Relaxed structures: Pnma NiSi(001) on Pbam Pb3O4(100)

2 cells of NiSi(001) on 1 of Pb3O4(100), with [010] along [001]; the film is strained by +3.3% and −3.3% in the plane and −0.5% along its normal. The learned potential PET-MAD placed the film on the substrate, for up to three pairs of terminations. DFT then relaxed up to 6 Å on each side of the interface, with the rest of the substrate held and the rest of the film rigid, and the same atoms of each slab alone.

The interface (20 Ni, 28 O, 21 Pb and 20 Si atoms), relaxed in r2SCAN+rVV10:
89
Lattice="3.439 0 0 0 9.8833 0 0 0 50.4" pbc="T T F"
O 1.724 1.006 6.769
O 0.002 8.006 6.8
Pb 0.003 0.054 7.686
Pb 1.721 3.101 7.819
Pb 1.721 6.942 7.781
O 0.003 1.98 8.82
O 1.72 8.987 8.863
O 1.72 4.048 10.062
O 3.436 6.847 10.15
Pb 1.723 1.833 11.146
Pb 0 4.949 11.177
Pb 1.717 8.053 11.18
O 0 3.029 12.18
O 1.72 5.833 12.277
O 1.72 0.891 13.465
O 0 7.971 13.562
Pb 1.72 3.094 14.52
Pb 0 0 14.573
Pb 1.72 6.789 14.626
O 0 1.912 15.584
O 1.72 8.992 15.681
O 1.72 4.051 16.869
O 0 6.854 16.966
Pb 1.72 1.848 17.924
Pb 0 4.942 17.977
Pb 1.72 8.036 18.03
O 0 3.029 18.988
O 1.72 5.833 19.085
O 1.72 0.891 20.273
O 0 7.971 20.37
Pb 1.72 3.094 21.328
Pb 0 0 21.381
Pb 1.72 6.789 21.434
O 0 1.912 22.392
O 1.72 8.992 22.489
O 1.72 4.051 23.677
O 0 6.854 23.774
Pb 0 4.971 24.74
Pb 1.719 1.869 24.764
Pb 1.72 8.06 24.875
O 3.438 3.087 25.83
O 1.719 5.818 25.861
O 3.437 8.063 27.081
O 1.717 1.154 27.266
Pb 1.715 3.275 27.944
Pb 1.716 6.778 28.135
Pb 3.437 0.08 28.404
O 3.434 2.714 29.522
O 3.434 7.615 29.747
Si 3.433 2.897 31.162
Si 3.433 7.754 31.352
Ni 1.714 4.403 31.863
Ni 1.714 9.324 31.911
Ni 1.714 2.002 32.386
Ni 1.713 6.917 32.539
Si 3.433 0.528 32.844
Si 3.433 5.434 32.885
Si 1.713 3.607 33.986
Si 1.713 8.57 34.038
Ni 3.433 2.094 34.505
Ni 3.433 7.031 34.541
Ni 3.432 4.566 35.166
Ni 3.432 9.527 35.172
Si 1.713 1.183 35.716
Si 1.713 6.113 35.719
Si 3.432 2.934 36.708
Si 3.432 7.876 36.708
Ni 1.713 4.472 37.267
Ni 1.713 9.413 37.267
Ni 1.713 2.001 37.928
Ni 1.713 6.943 37.928
Si 3.433 0.464 38.486
Si 3.433 5.405 38.486
Si 1.715 3.645 39.467
Si 1.715 8.587 39.467
Ni 3.435 2.114 40.013
Ni 3.435 7.056 40.013
Ni 3.434 4.562 40.676
Ni 3.434 9.504 40.676
Si 1.715 1.137 41.152
Si 1.715 6.078 41.152
Si 3.432 2.917 42.275
Si 3.432 7.859 42.275
Ni 1.714 4.395 42.684
Ni 1.714 9.336 42.684
Ni 1.713 1.89 43.324
Ni 1.713 6.831 43.324
Si 3.433 0.457 43.625
Si 3.433 5.398 43.625

The slab of Pbam Pb3O4(100) alone (28 O and 21 Pb atoms), relaxed in r2SCAN+rVV10:
49
Lattice="3.439 0 0 0 9.8833 0 0 0 35.84" pbc="T T F"
O 1.724 1.006 6.712
O 0.002 8.006 6.743
Pb 0.003 0.054 7.629
Pb 1.721 6.942 7.724
Pb 1.721 3.101 7.762
O 0.003 1.98 8.763
O 1.72 8.987 8.806
O 1.72 4.048 10.005
O 3.436 6.847 10.093
Pb 1.723 1.833 11.089
Pb 0 4.949 11.12
Pb 1.717 8.053 11.123
O 0 3.029 12.123
O 1.72 5.833 12.22
O 1.72 0.891 13.408
O 0 7.971 13.505
Pb 0 0 14.516
Pb 1.72 3.094 14.463
Pb 1.72 6.789 14.569
O 0 1.912 15.527
O 1.72 8.992 15.624
O 1.72 4.051 16.812
O 0 6.854 16.909
Pb 1.72 1.848 17.867
Pb 0 4.942 17.92
Pb 1.72 8.036 17.973
O 0 3.029 18.93
O 1.72 5.833 19.028
O 1.72 0.891 20.216
O 0 7.971 20.313
Pb 0 0 21.324
Pb 1.72 3.094 21.271
Pb 1.72 6.789 21.377
O 0 1.912 22.335
O 1.72 8.992 22.432
O 1.72 4.051 23.62
O 0 6.854 23.717
Pb 1.72 1.844 24.681
Pb 0 4.938 24.728
Pb 1.719 8.035 24.762
O 0.001 3.033 25.735
O 1.72 5.834 25.831
O 1.719 0.894 27.007
O 0 7.894 27.09
Pb 1.719 2.933 28.084
Pb 1.72 6.8 28.116
Pb 0 9.831 28.185
O 3.438 1.87 29.075
O 1.72 8.891 29.123

The strained slab of Pnma NiSi(001) alone (20 Ni and 20 Si atoms), relaxed in r2SCAN+rVV10:
40
Lattice="3.439 0 0 0 9.8833 0 0 0 25.6" pbc="T T F"
Si 3.43 2.999 6.705
Si 3.43 7.941 6.706
Ni 1.711 4.428 7.027
Ni 1.711 9.37 7.027
Ni 1.711 1.992 7.67
Ni 1.711 6.934 7.67
Si 3.43 0.495 8.095
Si 3.43 5.436 8.095
Si 1.71 3.658 9.188
Si 1.71 8.6 9.188
Ni 3.43 2.122 9.698
Ni 3.43 7.063 9.698
Ni 3.43 4.603 10.375
Ni 3.43 9.545 10.375
Si 1.71 1.204 10.911
Si 1.71 6.146 10.911
Si 3.43 2.966 11.908
Si 3.43 7.907 11.908
Ni 1.71 4.503 12.466
Ni 1.71 9.445 12.466
Ni 1.711 2.033 13.127
Ni 1.711 6.975 13.127
Si 3.43 0.495 13.685
Si 3.43 5.437 13.685
Si 1.713 3.677 14.667
Si 1.713 8.618 14.667
Ni 3.432 2.146 15.213
Ni 3.432 7.088 15.213
Ni 3.431 4.594 15.875
Ni 3.431 9.536 15.875
Si 1.712 1.168 16.351
Si 1.712 6.11 16.351
Si 3.43 2.949 17.474
Si 3.43 7.89 17.474
Ni 1.711 4.426 17.883
Ni 1.711 9.368 17.883
Ni 1.711 1.921 18.523
Ni 1.711 6.863 18.523
Si 3.43 0.488 18.825
Si 3.43 5.43 18.825
